Relaxed structures from a DFT study of interstitial H in amorphous In-Ga-Zn oxide (In:Ga:Zn = 1:1:2)

They can include metastable forms and reference structures, such as a clean host or a free molecule. Learned potentials proposed many of the starting structures, and made any amorphous part.

A periodic cell (Ga18HIn18O90Zn36, charge +1), relaxed in r2SCAN:
163
Lattice="12.9094 0 0 0 12.9094 0 0 0 12.9094" pbc="T T T"
Ga 9.489 0.141 0.042
O 7.478 8.927 0.08
Ga 7.543 2.731 0.216
O 6.023 6.087 0.167
Ga 9.256 8.389 0.215
O 6.366 1.361 0.346
O 2.794 10.421 0.317
O 4.283 3.575 0.353
O 0.36 4.816 0.522
O 2.647 7.209 0.514
Zn 3.917 11.93 0.457
In 11.114 5.554 0.629
Ga 3.589 8.815 0.632
O 0.8 0.137 0.748
O 9.281 6.631 0.727
O 5.83 11.647 0.754
Ga 12.056 8.911 0.937
O 3.569 0.826 1.175
Zn 7.605 5.863 1.182
Zn 12.316 11.842 1.219
Zn 6.357 9.868 1.371
O 10.314 9.176 1.506
In 0.96 6.673 1.581
O 9.07 12.236 1.596
O 10.954 3.7 1.727
O 7.64 3.881 1.693
Ga 1.907 0.827 2.001
O 4.8 8.852 1.991
Zn 5.139 1.477 2.094
In 3.216 3.965 2.101
O 0.508 8.646 2.112
Zn 7.193 12.367 2.06
O 1.547 2.619 2.21
In 12.901 3.938 2.533
O 12.051 6.071 2.607
Zn 9.351 3.869 2.679
O 7.388 10.493 2.926
In 9.504 10.489 2.938
O 1.783 5.272 2.965
O 7.038 6.406 3.008
O 11.87 11.025 2.953
O 4.509 5.402 3.078
O 6.583 0.891 3.157
Zn 6.199 4.505 3.219
In 5.149 7.387 3.392
O 4.142 2.625 3.455
O 2.071 12.755 3.526
O 12.057 1.138 3.827
Zn 8.567 7.123 3.805
Zn 0.094 9.465 3.775
O 9.174 2.559 4.205
O 9.578 5.434 4.153
Ga 11.504 12.309 4.238
O 9.452 8.693 4.318
Ga 7.431 1.834 4.441
Zn 3.001 5.564 4.49
O 9.771 11.911 4.476
In 11.623 6.221 4.623
Zn 6.465 10.246 4.598
Zn 3.007 11.416 4.569
Zn 0.865 0.679 4.719
O 6.749 3.529 4.735
O 12.538 4.108 4.813
O 1.602 10.071 4.792
O 4.935 11.471 4.832
In 11.092 2.59 4.926
O 3.511 7.311 5.031
O 6.056 8.403 4.954
Ga 3.56 2.539 5.204
Zn 8.393 4.314 5.239
O 12.802 7.959 5.189
Zn 1.88 8.249 5.619
Ga 5.528 0.002 5.788
O 7.297 0.598 5.805
O 1.817 1.867 5.837
O 2.932 4.21 5.809
O 12.538 12.282 5.803
Zn 8.731 12.223 6.028
Ga 8.991 8.986 6.087
O 7.812 10.442 6.148
Zn 1.031 3.647 6.242
O 4.613 1.508 6.254
Zn 0.893 10.878 6.432
In 4.881 8.02 6.607
O 2.613 11.911 6.647
O 11.09 6.303 6.652
O 8.279 7.433 6.836
O 11.098 2.207 6.93
O 8.982 4.255 7.042
O 3.09 9.209 7.011
O 10.491 9.332 7.123
Zn 11.55 0.312 7.28
H 3.275 4.784 7.265
Ga 9.417 6.052 7.31
Zn 1.94 0.669 7.404
In 12.092 8.017 7.423
Ga 3.934 10.898 7.535
O 5.412 12.179 7.554
O 9.766 12.596 7.617
O 1.116 7.24 7.715
O 5.794 6.555 7.858
Zn 6.891 10.827 7.875
O 5.422 9.598 7.958
Ga 9.978 3.109 8.08
O 0.318 10.087 8.12
O 3.233 5.041 8.246
O 1.105 3.621 8.258
O 0.196 0.625 8.41
Zn 5.126 1.084 8.358
Zn 10.223 10.692 8.374
Zn 1.154 5.591 8.723
Zn 7.445 7.285 8.712
In 1.952 8.889 8.808
O 3.113 0.927 8.948
O 5.092 2.926 9.033
Ga 4.561 6.044 9.05
O 9.048 6.134 9.122
O 8.356 10.85 9.086
Zn 12.777 2.454 9.17
O 11.163 4.007 9.188
In 3.055 3.116 9.331
Zn 0.014 11.73 9.299
O 3.657 7.667 9.436
O 3.31 10.801 9.375
In 8.76 0.047 9.512
O 9.298 2.118 9.523
O 11.783 7.068 9.482
O 6.739 0.772 9.81
O 11.076 11.588 9.828
Ga 10.648 5.707 9.924
Zn 6.621 2.66 10.124
In 4.931 9.367 10.051
Ga 2.929 12.474 10.214
O 6.845 8.23 10.259
O 1.249 5.73 10.7
O 4.378 5.399 10.78
O 6.06 10.882 10.832
O 1.433 8.672 10.865
O 1.208 12.1 10.854
Zn 12.846 7.375 11.04
In 7.943 10.032 10.999
O 12.454 2.325 11.123
O 2.319 2.806 11.223
In 10.446 2.904 11.186
In 2.876 6.96 11.35
O 4.064 0.119 11.554
O 10.535 4.936 11.607
O 9.803 9.301 11.599
Zn 11.018 10.848 11.582
O 8.466 12.27 11.57
O 6.868 3.718 11.668
Zn 0.942 4.017 11.802
In 6.252 12.728 11.755
Zn 0.076 0.638 11.942
O 4.464 8.425 11.92
Zn 1.363 10.369 11.941
Zn 6.29 7.624 12.047
Ga 5.333 4.663 12.198
Zn 3.555 1.898 12.392
O 9.195 1.994 12.628
O 11.233 12.654 12.573
O 12.507 10.319 12.773
O 12.17 7.34 12.859

A periodic cell (Ga18HIn18O90Zn36, charge +1), relaxed in HSE06:
163
Lattice="12.9094 0 0 0 12.9094 0 0 0 12.9094" pbc="T T T"
Ga 9.484 0.142 0.032
O 7.476 8.929 0.08
Ga 7.538 2.733 0.201
O 6.041 6.093 0.156
Ga 9.25 8.394 0.218
O 6.341 1.382 0.294
O 2.8 10.423 0.325
O 4.271 3.603 0.361
O 0.362 4.831 0.524
O 2.629 7.229 0.501
Zn 3.924 11.938 0.451
In 11.12 5.557 0.629
Ga 3.588 8.817 0.634
O 9.295 6.637 0.722
O 0.778 0.158 0.766
O 5.837 11.657 0.751
Ga 12.047 8.904 0.942
O 3.559 0.832 1.173
Zn 7.616 5.866 1.176
Zn 12.31 11.84 1.219
Zn 6.354 9.873 1.372
O 10.306 9.181 1.507
In 0.964 6.671 1.581
O 9.077 12.229 1.582
O 10.972 3.718 1.731
O 7.656 3.884 1.675
Ga 1.901 0.841 2
O 4.804 8.831 1.986
Zn 5.134 1.477 2.085
In 3.225 3.964 2.116
O 0.494 8.627 2.113
Zn 7.204 12.362 2.059
O 1.548 2.634 2.212
In 0.003 3.954 2.524
O 12.067 6.064 2.618
Zn 9.36 3.851 2.674
O 7.391 10.497 2.924
In 9.499 10.489 2.938
O 1.8 5.278 2.953
O 7.044 6.419 3.004
O 11.87 11.019 2.959
O 6.631 0.943 3.091
O 4.522 5.405 3.087
Zn 6.225 4.527 3.226
In 5.155 7.386 3.395
O 4.133 2.621 3.461
O 2.072 12.767 3.521
O 12.05 1.126 3.84
Zn 8.589 7.107 3.809
Zn 0.098 9.453 3.773
O 9.192 2.563 4.214
O 9.592 5.43 4.164
Ga 11.505 12.298 4.24
O 9.434 8.704 4.319
Ga 7.44 1.838 4.422
Zn 3.018 5.558 4.492
O 9.775 11.901 4.47
In 11.638 6.202 4.629
Zn 6.468 10.243 4.599
Zn 3.008 11.42 4.556
Zn 0.863 0.674 4.72
O 6.77 3.53 4.727
O 12.538 4.097 4.81
O 1.606 10.067 4.787
O 4.942 11.489 4.806
In 11.104 2.583 4.923
O 3.514 7.305 5.038
O 6.028 8.408 4.956
Ga 3.562 2.536 5.21
O 12.804 7.94 5.195
Zn 8.414 4.3 5.256
Zn 1.887 8.253 5.609
O 7.291 0.584 5.761
O 1.824 1.858 5.839
O 2.936 4.203 5.812
O 12.534 12.277 5.801
Ga 5.525 12.905 5.791
Zn 8.732 12.217 6.021
Ga 8.998 8.978 6.091
O 4.623 1.508 6.248
Zn 1.045 3.636 6.246
O 7.818 10.433 6.155
Zn 0.9 10.877 6.426
O 11.087 6.303 6.647
In 4.872 8.024 6.607
O 2.621 11.905 6.644
O 8.288 7.425 6.839
O 11.087 2.203 6.918
O 3.089 9.203 7.019
O 8.987 4.254 7.061
O 10.489 9.312 7.139
Zn 11.54 0.31 7.279
H 3.273 4.787 7.283
Ga 9.424 6.051 7.32
Zn 1.935 0.656 7.407
In 12.088 8.004 7.423
Ga 3.928 10.894 7.546
O 5.407 12.173 7.546
O 9.752 12.589 7.624
O 1.097 7.238 7.738
O 5.768 6.568 7.862
Zn 6.885 10.813 7.87
O 5.409 9.597 7.962
Ga 9.988 3.104 8.084
O 0.336 10.079 8.111
Zn 5.115 1.089 8.345
O 1.109 3.612 8.27
O 3.227 5.038 8.257
O 0.189 0.612 8.407
Zn 10.203 10.683 8.385
Zn 1.149 5.587 8.741
Zn 7.435 7.267 8.714
In 1.946 8.88 8.803
O 3.106 0.924 8.951
O 5.066 2.931 9.026
Ga 4.542 6.056 9.056
O 9.045 6.129 9.126
O 8.34 10.861 9.097
Zn 12.782 2.436 9.179
O 11.158 4.008 9.192
In 3.043 3.106 9.327
Zn 0.027 11.714 9.301
O 3.649 7.68 9.442
O 3.318 10.806 9.38
In 8.738 0.052 9.507
O 9.34 2.092 9.523
O 11.767 7.057 9.492
O 6.736 0.786 9.805
O 11.099 11.551 9.823
Ga 10.637 5.699 9.935
Zn 6.585 2.672 10.122
In 4.931 9.374 10.051
Ga 2.932 12.474 10.219
O 6.839 8.242 10.252
O 1.259 5.745 10.711
O 4.385 5.435 10.791
O 6.059 10.878 10.843
O 1.43 8.676 10.855
O 1.217 12.098 10.858
Zn 12.843 7.38 11.04
In 7.934 10.032 10.997
O 12.446 2.319 11.125
O 2.335 2.822 11.22
In 10.45 2.898 11.187
In 2.873 6.981 11.349
O 4.069 0.122 11.55
O 10.533 4.921 11.614
O 9.781 9.309 11.605
Zn 11.017 10.84 11.582
O 8.46 12.284 11.558
O 6.852 3.725 11.664
In 6.253 12.728 11.746
Zn 0.961 4.035 11.806
O 4.455 8.439 11.916
Zn 0.061 0.63 11.951
Zn 6.279 7.641 12.045
Zn 1.362 10.365 11.951
Ga 5.328 4.68 12.204
Zn 3.574 1.909 12.393
O 9.193 1.996 12.623
O 11.222 12.645 12.569
O 12.504 10.31 12.784
O 12.158 7.34 12.861

A periodic cell (Ga18In18O90Zn36), relaxed in r2SCAN:
162
Lattice="12.9094 0 0 0 12.9094 0 0 0 12.9094" pbc="T T T"
Ga 9.527 0.151 0.06
O 7.508 8.93 0.089
Ga 7.602 2.743 0.228
O 6.087 6.105 0.234
Ga 9.284 8.391 0.228
O 2.818 10.448 0.339
O 6.437 1.36 0.36
O 4.322 3.586 0.35
Zn 3.95 11.952 0.441
O 0.388 4.817 0.508
O 2.679 7.241 0.511
In 11.152 5.559 0.634
Ga 3.619 8.841 0.645
O 0.828 0.153 0.764
O 9.322 6.639 0.751
O 5.863 11.653 0.751
Ga 12.085 8.922 0.943
O 3.604 0.847 1.145
Zn 7.661 5.866 1.242
Zn 12.354 11.851 1.241
Zn 6.384 9.871 1.37
O 10.343 9.185 1.515
In 0.986 6.69 1.556
O 9.106 12.245 1.614
O 10.998 3.705 1.736
O 7.686 3.876 1.715
Ga 1.958 0.838 1.998
O 4.826 8.873 2.011
Zn 5.201 1.49 2.052
In 3.258 3.977 2.108
O 0.54 8.661 2.114
Zn 7.226 12.361 2.064
O 1.593 2.625 2.24
In 0.041 3.96 2.536
O 12.08 6.09 2.604
Zn 9.398 3.868 2.693
O 1.819 5.303 2.919
O 7.415 10.486 2.932
In 9.53 10.486 2.95
O 11.896 11.02 2.964
O 4.545 5.424 3.065
O 7.074 6.397 3.059
O 6.606 0.865 3.174
Zn 6.203 4.492 3.253
O 4.24 2.625 3.399
In 5.186 7.399 3.401
O 2.126 12.751 3.516
O 12.081 1.12 3.822
Zn 0.12 9.449 3.788
Zn 8.598 7.12 3.853
O 9.216 2.546 4.208
O 9.616 5.429 4.166
O 9.48 8.7 4.335
Ga 11.525 12.299 4.25
Ga 7.47 1.821 4.437
Zn 3.023 5.607 4.483
O 9.792 11.906 4.487
In 11.66 6.209 4.631
Zn 6.498 10.238 4.613
Zn 3.035 11.408 4.582
Zn 0.892 0.655 4.702
O 6.796 3.516 4.744
O 12.558 4.113 4.79
O 1.619 10.073 4.807
O 4.966 11.455 4.849
In 11.14 2.586 4.923
O 3.532 7.347 5.012
O 6.087 8.399 4.976
Ga 3.575 2.511 5.135
Zn 8.438 4.298 5.247
O 12.822 7.95 5.194
O 2.878 4.141 5.591
Zn 1.893 8.246 5.651
Ga 5.561 0.004 5.778
O 7.334 0.597 5.813
O 1.838 1.818 5.831
O 12.56 12.272 5.808
Zn 8.764 12.226 6.047
Ga 9.02 8.991 6.106
O 4.635 1.504 6.206
Zn 1.113 3.646 6.242
O 7.843 10.447 6.162
Zn 0.922 10.881 6.45
In 4.896 8.01 6.623
O 2.65 11.904 6.649
O 11.102 6.305 6.66
O 8.302 7.435 6.84
O 11.112 2.202 6.926
O 3.12 9.215 7.019
O 9.005 4.253 7.055
O 10.523 9.337 7.133
Zn 11.589 0.319 7.285
Ga 9.431 6.052 7.322
Zn 1.977 0.67 7.402
In 12.103 8.004 7.457
Ga 3.975 10.903 7.537
O 5.452 12.198 7.557
O 9.81 12.588 7.628
O 1.132 7.277 7.728
O 5.802 6.577 7.889
Zn 6.926 10.842 7.892
O 5.456 9.615 7.956
Ga 10.02 3.118 8.088
O 0.344 10.112 8.144
O 1.09 3.603 8.219
O 0.23 0.61 8.417
Zn 5.176 1.089 8.356
O 3.204 5.048 8.408
Zn 10.267 10.692 8.39
Zn 1.339 5.59 8.69
Zn 7.446 7.273 8.729
In 1.981 8.912 8.823
O 3.152 0.943 8.935
O 5.173 2.9 9.039
Ga 4.539 6.03 9.052
O 9.05 6.134 9.131
O 8.397 10.847 9.098
Zn 12.848 2.444 9.188
In 3.113 3.159 9.247
O 11.169 4.038 9.208
Zn 0.044 11.74 9.32
O 3.689 7.72 9.448
O 3.347 10.825 9.377
In 8.824 0.041 9.536
O 9.352 2.113 9.528
O 11.738 7.146 9.516
O 6.811 0.771 9.838
Ga 10.661 5.735 9.936
O 11.098 11.604 9.851
Zn 6.677 2.665 10.144
In 4.968 9.379 10.055
Ga 2.966 12.499 10.205
O 6.882 8.241 10.278
O 1.261 5.788 10.716
O 6.101 10.896 10.824
O 4.523 5.544 10.863
O 1.458 8.704 10.879
O 1.249 12.121 10.867
Zn 12.882 7.386 11.033
In 7.974 10.029 11.01
O 12.483 2.314 11.117
O 2.369 2.841 11.171
In 10.491 2.926 11.18
In 2.924 6.985 11.349
O 4.109 0.139 11.543
O 10.545 4.956 11.619
O 9.837 9.305 11.616
Zn 11.043 10.857 11.603
O 8.515 12.261 11.594
O 6.921 3.729 11.69
Zn 1.026 4.067 11.781
In 6.297 12.736 11.756
O 4.51 8.471 11.944
Zn 0.107 0.646 11.956
Zn 1.396 10.388 11.95
Zn 6.306 7.612 12.054
Ga 5.397 4.692 12.239
Zn 3.575 1.929 12.358
O 9.248 2.003 12.632
O 11.269 12.661 12.596
O 12.539 10.334 12.787
O 12.202 7.354 12.864

A periodic cell (Ga18HIn18O90Zn36, charge -1), relaxed in r2SCAN:
163
Lattice="12.9094 0 0 0 12.9094 0 0 0 12.9094" pbc="T T T"
Ga 9.508 0.137 0.091
O 6.047 6.049 0.124
O 7.455 8.905 0.1
Ga 7.559 2.754 0.175
O 6.406 1.361 0.325
O 4.34 3.596 0.307
Ga 9.245 8.41 0.27
O 2.795 10.426 0.334
O 2.648 7.217 0.535
Zn 3.951 11.909 0.468
O 0.376 4.847 0.551
In 11.118 5.616 0.591
Ga 3.586 8.818 0.641
O 9.269 6.655 0.741
O 0.811 0.193 0.816
O 5.869 11.65 0.764
Ga 12.05 8.925 0.983
O 3.605 0.776 1.239
Zn 7.606 5.879 1.176
Zn 12.327 11.892 1.261
Zn 6.37 9.867 1.393
O 10.309 9.214 1.549
O 10.923 3.74 1.587
In 0.935 6.717 1.59
O 7.634 3.882 1.683
O 9.107 12.248 1.656
Zn 5.275 1.481 1.962
In 3.193 4.083 1.989
O 4.793 8.894 2
Ga 1.941 0.875 2.054
O 0.539 8.717 2.128
Zn 7.225 12.33 2.085
O 1.614 2.676 2.236
In 12.851 3.921 2.505
O 11.961 6.251 2.511
Zn 9.406 3.923 2.667
Zn 6.116 4.442 2.974
O 1.732 5.311 2.959
O 4.463 5.517 2.985
O 6.991 6.418 2.984
O 7.397 10.482 2.963
In 9.539 10.537 3.007
O 11.874 11.112 3.005
O 4.577 2.897 3.094
O 6.606 0.833 3.192
In 5.136 7.426 3.401
O 2.024 0.023 3.66
Zn 8.509 7.182 3.769
Zn 0.102 9.549 3.79
O 12.02 1.286 3.922
O 9.46 5.487 4.061
O 9.129 2.651 4.21
O 9.43 8.721 4.323
Ga 11.538 12.437 4.289
Ga 7.517 1.77 4.426
Zn 2.959 5.62 4.437
O 12.249 4.245 4.512
In 11.56 6.281 4.534
O 9.784 12.007 4.491
Zn 6.443 10.279 4.635
O 6.57 3.458 4.744
Zn 2.964 11.592 4.689
Zn 0.908 1.025 4.806
O 1.594 10.182 4.82
Ga 4.647 2.962 4.956
O 3.47 7.355 5.025
O 6.034 8.427 4.968
O 4.905 11.457 4.999
In 11.068 2.722 5.131
Zn 8.265 4.365 5.158
O 12.822 8.011 5.17
O 3.385 4.14 5.517
Zn 1.873 8.346 5.58
O 7.32 0.615 5.85
Ga 5.537 0.042 5.872
O 12.503 12.335 5.864
O 4.522 1.515 5.989
Ga 8.965 8.982 6.098
Zn 8.761 12.224 6.072
O 7.801 10.455 6.169
O 1.222 2.034 6.299
Zn 0.84 10.96 6.469
O 11.059 6.387 6.561
In 4.836 8.047 6.612
O 2.574 11.983 6.741
Zn 2.095 3.623 6.806
O 9.116 4.294 6.831
O 8.23 7.43 6.803
O 10.762 2.112 7.018
O 3.06 9.246 7.021
O 10.485 9.289 7.108
Ga 9.412 6.056 7.239
Zn 11.51 0.34 7.333
In 12.104 7.995 7.412
Zn 1.818 0.717 7.545
Ga 3.909 10.94 7.554
O 5.403 12.249 7.645
O 9.782 12.444 7.66
O 5.729 6.573 7.846
O 1.101 7.236 7.792
O 5.398 9.646 7.948
Zn 6.895 10.85 7.913
Ga 9.686 3.052 8.223
O 0.293 10.111 8.154
O 3.158 4.93 8.296
Zn 10.229 10.595 8.397
O 0.068 0.598 8.584
O 1.125 3.591 8.592
Zn 5.181 0.964 8.711
H 8.047 3.236 8.744
Zn 7.4 7.244 8.688
Zn 1.256 5.577 8.793
In 1.928 8.911 8.825
O 3.097 0.91 9.035
Ga 4.438 5.997 8.966
O 9.012 6.133 9.051
O 8.351 10.764 9.126
Zn 12.588 2.472 9.159
O 5.107 2.812 9.215
O 11.021 4.002 9.152
O 3.63 7.677 9.431
O 3.299 10.798 9.408
Zn 12.854 11.719 9.383
In 3.092 3.14 9.532
O 11.714 7.087 9.489
In 8.932 12.829 9.627
O 9.881 1.747 9.697
O 6.912 0.778 9.9
Zn 6.922 2.79 9.864
Ga 10.601 5.69 9.882
O 11.01 11.483 9.9
In 4.921 9.356 10.042
O 6.825 8.209 10.25
Ga 2.902 12.457 10.273
O 4.399 5.431 10.764
O 1.231 5.764 10.787
O 6.052 10.867 10.84
O 1.422 8.688 10.889
O 1.19 12.093 10.927
Zn 12.827 7.382 11.013
In 7.927 9.982 11.027
O 12.53 2.427 11.235
In 10.513 2.898 11.32
O 2.336 2.763 11.395
In 2.885 6.957 11.363
O 4.1 0.087 11.582
O 6.924 3.694 11.61
O 10.507 4.963 11.593
O 9.795 9.278 11.648
Zn 10.994 10.835 11.676
O 8.495 12.164 11.676
Zn 0.905 3.997 11.814
In 6.309 12.721 11.751
O 4.46 8.429 11.928
Zn 0.13 0.701 11.983
Zn 6.273 7.6 12.03
Zn 1.342 10.355 11.979
Ga 5.388 4.63 12.104
Zn 3.623 1.864 12.461
O 11.258 12.694 12.604
O 9.201 1.977 12.698
O 12.171 7.401 12.842
O 12.501 10.353 12.841

A periodic cell (Ga18HIn18O90Zn36, charge -1), relaxed in HSE06:
163
Lattice="12.9094 0 0 0 12.9094 0 0 0 12.9094" pbc="T T T"
Ga 9.503 0.142 0.089
O 6.069 6.057 0.118
O 7.455 8.908 0.102
Ga 7.558 2.757 0.164
O 6.399 1.372 0.303
O 4.326 3.623 0.31
Ga 9.24 8.412 0.266
O 2.799 10.431 0.343
O 0.374 4.856 0.545
O 2.629 7.239 0.521
Zn 3.951 11.923 0.466
In 11.122 5.611 0.589
Ga 3.583 8.823 0.643
O 9.283 6.657 0.728
O 0.793 0.21 0.835
O 5.869 11.66 0.765
Ga 12.04 8.919 0.982
O 3.594 0.793 1.233
Zn 7.617 5.886 1.176
Zn 12.325 11.886 1.266
Zn 6.364 9.873 1.392
O 10.3 9.212 1.548
O 10.938 3.752 1.597
In 0.934 6.713 1.581
O 9.108 12.244 1.649
O 7.642 3.886 1.671
Zn 5.273 1.489 1.953
In 3.203 4.083 2.001
O 4.795 8.876 1.995
Ga 1.937 0.889 2.056
O 0.522 8.695 2.125
Zn 7.229 12.329 2.089
O 1.614 2.691 2.236
In 12.863 3.943 2.495
O 11.978 6.23 2.519
Zn 9.409 3.914 2.662
O 1.748 5.319 2.942
Zn 6.125 4.453 2.975
O 4.471 5.529 2.987
O 6.997 6.425 2.986
O 7.397 10.483 2.961
In 9.529 10.531 3.001
O 11.872 11.094 3.009
O 4.585 2.911 3.096
O 6.627 0.862 3.161
In 5.145 7.428 3.404
O 2.033 0.026 3.652
Zn 8.524 7.168 3.783
Zn 0.107 9.526 3.79
O 12.006 1.249 3.926
O 9.473 5.48 4.066
O 9.13 2.65 4.212
O 9.415 8.731 4.326
Ga 11.533 12.403 4.297
Ga 7.511 1.777 4.421
Zn 2.973 5.625 4.431
O 12.248 4.219 4.503
In 11.576 6.251 4.539
O 9.783 11.978 4.49
Zn 6.448 10.274 4.639
O 6.577 3.464 4.74
Zn 2.964 11.582 4.68
Zn 0.893 0.996 4.803
O 1.59 10.171 4.823
Ga 4.656 2.975 4.956
O 3.473 7.355 5.034
O 6.012 8.43 4.973
O 4.915 11.472 4.968
In 11.072 2.693 5.101
Zn 8.284 4.354 5.169
O 12.82 7.982 5.175
O 3.388 4.142 5.515
Zn 1.875 8.341 5.588
O 7.316 0.604 5.822
Ga 5.533 0.039 5.866
O 12.492 12.322 5.87
O 4.548 1.526 5.976
Ga 8.978 8.979 6.104
Zn 8.759 12.22 6.067
O 7.808 10.445 6.18
O 1.239 2.007 6.287
Zn 0.845 10.957 6.473
O 11.052 6.379 6.555
In 4.827 8.054 6.614
O 2.582 11.974 6.738
Zn 2.084 3.607 6.78
O 8.241 7.431 6.809
O 9.086 4.304 6.858
O 10.745 2.118 6.988
O 3.061 9.243 7.035
O 10.489 9.271 7.13
Ga 9.411 6.058 7.25
Zn 11.499 0.35 7.336
In 12.097 7.972 7.413
Zn 1.816 0.703 7.551
Ga 3.904 10.938 7.571
O 5.398 12.245 7.632
O 9.769 12.448 7.666
O 1.089 7.242 7.804
O 5.712 6.595 7.853
Zn 6.889 10.841 7.91
O 5.386 9.648 7.955
Ga 9.693 3.05 8.216
O 0.311 10.112 8.159
O 3.168 4.936 8.32
Zn 10.212 10.599 8.404
O 0.062 0.595 8.581
O 1.143 3.586 8.573
Zn 5.181 0.959 8.711
H 8.058 3.235 8.749
Zn 7.395 7.235 8.694
Zn 1.277 5.576 8.801
In 1.922 8.908 8.826
O 3.097 0.905 9.039
Ga 4.434 6.015 8.98
O 9.015 6.135 9.059
O 8.339 10.779 9.138
Zn 12.613 2.47 9.17
O 5.101 2.812 9.198
O 11.018 3.994 9.156
O 3.624 7.694 9.44
O 3.308 10.804 9.418
Zn 12.86 11.715 9.387
In 3.099 3.135 9.514
O 11.708 7.068 9.494
In 8.918 12.835 9.627
O 9.875 1.741 9.692
O 6.903 0.773 9.903
Zn 6.908 2.793 9.864
Ga 10.595 5.678 9.89
O 11.02 11.473 9.899
In 4.921 9.363 10.045
O 6.822 8.223 10.248
Ga 2.905 12.459 10.281
O 4.418 5.476 10.779
O 1.246 5.775 10.789
O 1.418 8.692 10.882
O 6.052 10.862 10.858
O 1.197 12.094 10.932
Zn 12.83 7.377 11.013
In 7.92 9.986 11.027
O 12.525 2.424 11.236
In 10.513 2.89 11.303
O 2.355 2.786 11.374
In 2.885 6.975 11.361
O 4.103 0.092 11.582
O 6.908 3.697 11.612
O 10.511 4.943 11.596
O 9.777 9.289 11.651
Zn 10.988 10.837 11.677
O 8.492 12.178 11.671
Zn 0.917 4.003 11.811
In 6.308 12.72 11.752
O 4.452 8.444 11.928
Zn 0.112 0.694 11.997
Zn 6.262 7.617 12.032
Zn 1.341 10.353 11.989
Ga 5.387 4.648 12.113
Zn 3.63 1.881 12.455
O 11.248 12.688 12.609
O 9.204 1.983 12.688
O 12.159 7.396 12.844
O 12.495 10.346 12.847
